Relaxed structures: I4/m Ti5Se4(100) on P63mc AlN(10-10)

3 cells of Ti5Se4(100) on 6 of AlN(10-10), with [010] along [1-210]; the film is strained by −3.7% and −4.9% in the plane and +3.7% along its normal. The learned potential PET-MAD placed the film on the substrate, for up to three pairs of terminations. DFT then relaxed up to 6 Å on each side of the interface, with the rest of the substrate held and the rest of the film rigid, and the same atoms of each slab alone.

The interface (84 Al, 84 N, 36 Se and 45 Ti atoms), relaxed in r2SCAN+rVV10:
249
Lattice="9.3047 0 0 0 9.9436 0 0 0 48" pbc="T T F"
N 3.1 3.088 6.873
N 6.202 3.088 6.873
N 9.303 3.088 6.873
N 3.1 8.06 6.873
N 6.202 8.06 6.873
N 9.303 8.06 6.873
Al 3.099 4.838 7.07
Al 6.2 4.838 7.07
Al 9.302 4.838 7.07
Al 3.099 9.81 7.07
Al 6.2 9.81 7.07
Al 9.302 9.81 7.07
Al 1.55 2.504 7.64
Al 4.652 2.504 7.64
Al 7.753 2.504 7.64
Al 1.55 7.476 7.64
Al 4.652 7.476 7.64
Al 7.753 7.476 7.64
N 1.548 0.605 7.703
N 4.65 0.605 7.703
N 7.751 0.605 7.703
N 1.548 5.576 7.703
N 4.65 5.576 7.703
N 7.751 5.576 7.703
N 1.55 3.065 9.513
N 4.651 3.065 9.513
N 7.753 3.065 9.513
Al 1.55 4.949 9.549
Al 4.651 4.949 9.549
Al 7.753 4.949 9.549
N 1.55 8.037 9.513
N 4.651 8.037 9.513
N 7.753 8.037 9.513
Al 1.55 9.921 9.549
Al 4.651 9.921 9.549
Al 7.753 9.921 9.549
N 3.1 0.586 10.399
N 6.202 0.586 10.399
N 9.303 0.586 10.399
Al 3.1 2.49 10.395
Al 6.202 2.49 10.395
Al 9.304 2.49 10.395
N 3.1 5.558 10.399
N 6.202 5.558 10.399
N 9.303 5.558 10.399
Al 3.1 7.461 10.395
Al 6.202 7.461 10.395
Al 9.304 7.461 10.395
N 0 3.066 12.194
N 3.102 3.066 12.194
N 6.203 3.066 12.194
Al 0 4.963 12.194
Al 3.102 4.963 12.194
Al 6.203 4.963 12.194
N 0 8.038 12.194
N 3.102 8.038 12.194
N 6.203 8.038 12.194
Al 0 9.935 12.194
Al 3.102 9.935 12.194
Al 6.203 9.935 12.194
N 1.551 0.58 13.089
N 4.652 0.58 13.089
N 7.754 0.58 13.089
Al 1.551 2.478 13.089
Al 4.652 2.478 13.089
Al 7.754 2.478 13.089
N 1.551 5.552 13.089
N 4.652 5.552 13.089
N 7.754 5.552 13.089
Al 1.551 7.449 13.089
Al 4.652 7.449 13.089
Al 7.754 7.449 13.089
N 1.551 3.066 14.88
N 4.652 3.066 14.88
N 7.754 3.066 14.88
Al 1.551 4.963 14.88
Al 4.652 4.963 14.88
Al 7.754 4.963 14.88
N 1.551 8.038 14.88
N 4.652 8.038 14.88
N 7.754 8.038 14.88
Al 1.551 9.935 14.88
Al 4.652 9.935 14.88
Al 7.754 9.935 14.88
N 0 0.58 15.775
N 3.102 0.58 15.775
N 6.203 0.58 15.775
Al 0 2.478 15.775
Al 3.102 2.478 15.775
Al 6.203 2.478 15.775
N 0 5.552 15.775
N 3.102 5.552 15.775
N 6.203 5.552 15.775
Al 0 7.449 15.775
Al 3.102 7.449 15.775
Al 6.203 7.449 15.775
N 0 3.066 17.566
N 3.102 3.066 17.566
N 6.203 3.066 17.566
Al 0 4.963 17.566
Al 3.102 4.963 17.566
Al 6.203 4.963 17.566
N 0 8.038 17.566
N 3.102 8.038 17.566
N 6.203 8.038 17.566
Al 0 9.935 17.566
Al 3.102 9.935 17.566
Al 6.203 9.935 17.566
N 1.551 0.58 18.461
N 4.652 0.58 18.461
N 7.754 0.58 18.461
Al 1.551 2.478 18.461
Al 4.652 2.478 18.461
Al 7.754 2.478 18.461
N 1.551 5.552 18.461
N 4.652 5.552 18.461
N 7.754 5.552 18.461
Al 1.551 7.449 18.461
Al 4.652 7.449 18.461
Al 7.754 7.449 18.461
N 1.558 3.071 20.243
N 7.74 3.068 20.237
Al 7.744 4.97 20.246
N 4.662 3.067 20.258
Al 1.554 4.982 20.263
Al 4.673 4.974 20.259
N 1.546 8.039 20.271
N 4.67 8.039 20.275
N 7.745 8.045 20.251
Al 1.552 9.94 20.273
Al 4.671 9.941 20.276
Al 7.741 9.934 20.258
N 3.12 0.578 21.135
N 9.275 0.564 21.145
Al 9.301 2.449 21.07
Al 3.102 2.465 21.122
Al 6.209 2.461 21.125
N 3.129 5.555 21.116
N 9.275 5.575 21.107
Al 3.105 7.44 21.132
Al 9.279 7.459 21.148
N 6.226 0.571 21.213
N 6.223 5.558 21.18
Al 6.228 7.454 21.168
N 9.297 3.098 22.807
N 3.117 3.095 22.948
N 6.191 3.096 22.946
Al 0.007 4.966 22.894
Al 3.114 0.031 22.997
Al 9.287 0.027 22.999
Al 3.14 4.987 22.963
Al 6.184 4.984 23.012
N 3.101 8.072 22.982
N 6.252 8.052 23.019
N 9.243 8.055 22.983
Al 6.214 0.022 23.097
N 1.548 0.66 23.644
Al 1.521 2.444 23.642
Al 4.648 2.364 23.624
N 1.555 5.565 23.575
Al 1.523 7.34 23.63
Al 4.663 7.354 23.641
Al 7.789 2.547 23.665
N 4.651 0.607 23.837
N 4.661 5.589 23.809
N 7.777 5.42 23.927
N 7.763 0.733 24
Al 7.756 7.343 23.965
Se 0.456 3.085 25.831
Ti 7.965 5.198 26.007
Se 0.806 6.444 26.05
Se 0.772 9.652 26.022
Ti 7.981 1.008 26.095
Ti 8.173 8.091 26.706
Se 6.715 3.093 27.374
Ti 1.65 1.477 27.52
Ti 1.708 4.664 27.491
Ti 1.859 8.088 27.574
Se 6.61 6.376 27.831
Se 6.573 9.721 27.831
Ti 9.157 3.086 28.431
Ti 9.233 6.38 28.536
Ti 9.224 9.726 28.558
Se 2.58 3.077 29.222
Se 2.62 6.361 29.206
Se 2.623 9.746 29.229
Ti 7.287 1.497 29.572
Ti 7.288 4.651 29.567
Ti 7.3 8.061 29.698
Ti 1.136 1.417 30.532
Ti 1.141 4.748 30.529
Ti 1.153 8.042 30.525
Se 5.097 1.429 30.905
Se 5.096 4.727 30.902
Se 5.085 8.048 30.921
Se 8.611 3.078 31.095
Se 8.595 6.367 31.12
Se 8.598 9.728 31.136
Ti 3.281 3.079 31.689
Ti 3.284 6.383 31.684
Ti 3.288 9.709 31.691
Ti 6.398 3.079 32.342
Ti 6.398 6.393 32.342
Ti 6.398 9.708 32.342
Se 1.891 1.417 33.039
Se 1.891 4.732 33.039
Se 1.891 8.046 33.039
Ti 4.54 1.419 33.593
Ti 4.54 4.733 33.593
Ti 4.54 8.048 33.593
Se 7.19 1.423 34.145
Se 7.19 4.738 34.145
Se 7.19 8.052 34.145
Ti 2.679 3.078 34.844
Ti 2.679 6.393 34.844
Ti 2.679 9.707 34.844
Ti 5.799 3.078 35.514
Ti 5.799 6.393 35.514
Ti 5.799 9.707 35.514
Se 0.41 3.075 35.925
Se 0.41 6.39 35.925
Se 0.41 9.704 35.925
Se 4.009 1.421 36.234
Se 4.009 4.736 36.234
Se 4.009 8.05 36.234
Ti 7.908 1.418 36.653
Ti 7.908 4.733 36.653
Ti 7.908 8.047 36.653
Ti 1.761 1.418 37.33
Ti 1.761 4.732 37.33
Ti 1.761 8.047 37.33
Se 6.49 3.075 38.034
Se 6.49 6.39 38.034
Se 6.49 9.704 38.034
Ti 9.179 3.075 38.562
Ti 9.179 6.39 38.562
Ti 9.179 9.704 38.562
Se 2.552 3.074 39.153
Se 2.552 6.388 39.153
Se 2.552 9.703 39.153
Ti 7.432 1.418 39.716
Ti 7.432 4.732 39.716
Ti 7.432 8.047 39.716
Ti 1.019 1.418 40.33
Ti 1.019 4.732 40.33
Ti 1.019 8.047 40.33
Se 8.63 3.075 41.254
Se 8.63 6.389 41.254
Se 8.63 9.704 41.254

The strained slab of I4/m Ti5Se4(100) alone (36 Se and 45 Ti atoms), relaxed in r2SCAN+rVV10:
81
Lattice="9.3047 0 0 0 9.9436 0 0 0 28.8" pbc="T T F"
Se 0.549 3.059 6.744
Se 0.549 6.374 6.744
Se 0.55 9.688 6.744
Ti 8.104 1.402 7.57
Ti 8.104 4.716 7.57
Ti 8.104 8.031 7.57
Ti 1.784 1.402 8.269
Ti 1.784 4.717 8.269
Ti 1.784 8.031 8.269
Se 6.606 3.059 8.781
Se 6.606 6.373 8.781
Se 6.606 9.688 8.781
Ti 9.277 3.059 9.375
Ti 9.277 6.374 9.375
Ti 9.277 9.688 9.375
Se 2.676 3.059 9.962
Se 2.675 6.374 9.962
Se 2.676 9.688 9.962
Ti 7.344 1.402 10.618
Ti 7.344 4.716 10.617
Ti 7.344 8.031 10.617
Ti 1.214 1.402 11.298
Ti 1.214 4.716 11.298
Ti 1.214 8.031 11.298
Se 5.114 1.402 11.754
Se 5.114 4.717 11.754
Se 5.114 8.031 11.754
Se 8.704 3.059 12.01
Se 8.704 6.374 12.01
Se 8.704 9.688 12.01
Ti 3.319 3.058 12.485
Ti 3.319 6.372 12.485
Ti 3.319 9.687 12.485
Ti 6.445 3.06 13.148
Ti 6.445 6.375 13.148
Ti 6.445 9.689 13.148
Se 1.939 1.399 13.846
Se 1.939 4.714 13.846
Se 1.939 8.028 13.846
Ti 4.587 1.401 14.4
Ti 4.587 4.715 14.4
Ti 4.587 8.03 14.4
Se 7.237 1.405 14.952
Se 7.237 4.719 14.952
Se 7.237 8.034 14.952
Ti 2.726 3.06 15.65
Ti 2.726 6.375 15.65
Ti 2.726 9.689 15.65
Ti 5.846 3.06 16.32
Ti 5.846 6.375 16.32
Ti 5.846 9.689 16.32
Se 0.457 3.057 16.732
Se 0.457 6.372 16.732
Se 0.457 9.686 16.732
Se 4.056 1.403 17.041
Se 4.056 4.717 17.041
Se 4.056 8.032 17.041
Ti 7.955 1.4 17.459
Ti 7.955 4.715 17.459
Ti 7.955 8.029 17.459
Ti 1.808 1.399 18.137
Ti 1.808 4.714 18.137
Ti 1.808 8.028 18.137
Se 6.538 3.057 18.84
Se 6.538 6.371 18.84
Se 6.538 9.686 18.84
Ti 9.226 3.057 19.368
Ti 9.226 6.372 19.368
Ti 9.226 9.686 19.368
Se 2.599 3.055 19.959
Se 2.599 6.37 19.959
Se 2.599 9.684 19.959
Ti 7.479 1.4 20.523
Ti 7.479 4.714 20.523
Ti 7.479 8.029 20.523
Ti 1.066 1.4 21.136
Ti 1.066 4.714 21.136
Ti 1.066 8.029 21.136
Se 8.677 3.056 22.061
Se 8.677 6.371 22.061
Se 8.677 9.685 22.061
